Relaxed crystal structures

Y3MgZn4 (R-3m), relaxed in r2SCAN:
{"group": "R-3m", "cell": {"a": 4.915, "c": 24.52}, "sites": [["Y", "3a", 0, 0, 0], ["Y", "6c", 0, 0, 0.2446], ["Mg", "3b", 0, 0, 0.5], ["Zn", "6c", 0, 0, 0.1248], ["Zn", "6c", 0, 0, 0.3739]]}

Y3MgZn4 (P4/mmm), relaxed in r2SCAN:
{"group": "P4/mmm", "cell": {"a": 3.486, "c": 14.05}, "sites": [["Mg", "1a", 0, 0, 0], ["Y", "1b", 0, 0, 0.5], ["Y", "2g", 0, 0, 0.2421], ["Zn", "2h", 0.5, 0.5, 0.1074], ["Zn", "2h", 0.5, 0.5, 0.3738]]}

NiRh3Zn4 (P4/mmm), relaxed in r2SCAN:
{"group": "P4/mmm", "cell": {"a": 2.967, "c": 11.719}, "sites": [["Ni", "1a", 0, 0, 0], ["Rh", "1b", 0, 0, 0.5], ["Rh", "2g", 0, 0, 0.2419], ["Zn", "2h", 0.5, 0.5, 0.1163], ["Zn", "2h", 0.5, 0.5, 0.3712]]}
